Ti6Sn2As (P-62m)

This crystal was derived from Hf6Sb2As (P-62m; itself a constructed crystal) by replacing Sb by Sn, then replacing Hf by Ti.

Method
The geometry is from r2SCAN (our DFT code, 500 eV cutoff) under symmetry constraints. Values from the hybrid HSE06 (our DFT code), PBEsol (our DFT code) and the machine-learned potential PET-MAD-S 1.6 follow a separate relaxation.

Computing times, on virtual CPUs of a shared AMD EPYC server
Method | k-points | One run
r2SCAN (our DFT code) | 5×5×8 | 54 s on 1 CPU
r2SCAN (GPAW) | 5×5×8 | not given
PBEsol (our DFT code) | 5×5×8 | 29 s on 1 CPU
r2SCAN+SOC (our DFT code) | 5×5×8 | 1.9 min on 2 CPUs
HSE06 (our DFT code) | 5×5×8 | 1.8 min on 6 CPUs
HSEsol (our DFT code) | 5×5×8 | 72 s on 6 CPUs
PET-MAD-S 1.6 | n/a | under 1 s on 1 CPU
One run is the wall time to compute the 9-atom cell from scratch, at fixed geometry with those k-points, plus any analysis of its bands, orbitals and charges, which differs between methods.

HSE06 tends to make a metal's bands too wide and its moments too large, so a GGA is often nearer to measurement. The density of states is a broadened average over interpolated bands, and can be 20% or more from the value at the Fermi level itself.

Properties
Property | r2SCAN | HSE06 | PBEsol | PET-MAD-S 1.6
Formation energy (eV/atom) | −0.582 | −0.591 | −0.587 | −0.567
Volume per atom (Å³) | 17.91 | 17.67 | 17.46 | 17.93
Bulk modulus (GPa) | n/a | n/a | 128 | 114
Density of states at E_F (states/eV per atom) | 0.61 | 0.33 | 0.70 | n/a
Shear modulus (GPa) | n/a | n/a | 49 | 39
Debye temperature from elasticity (K) | n/a | n/a | 357 | 320
Highest phonon at Γ (cm⁻¹) | n/a | n/a | 331 | 312

It has no band gap in r2SCAN, and the states at the Fermi level are mainly Ti d. It has none in HSE06 or HSEsol either.

Stability
At 0 K, PBEsol finds no imaginary vibration at the zone centre.

Structure
Hexagonal, P-62m (No. 189), with a = 7.185 Å, c = 3.604 Å
As 1b (0, 0, 1/2)
Sn 2c (1/3, 2/3, 0)
Ti 3f (0, 0.7545, 0), 3g (0, 0.3838, 1/2)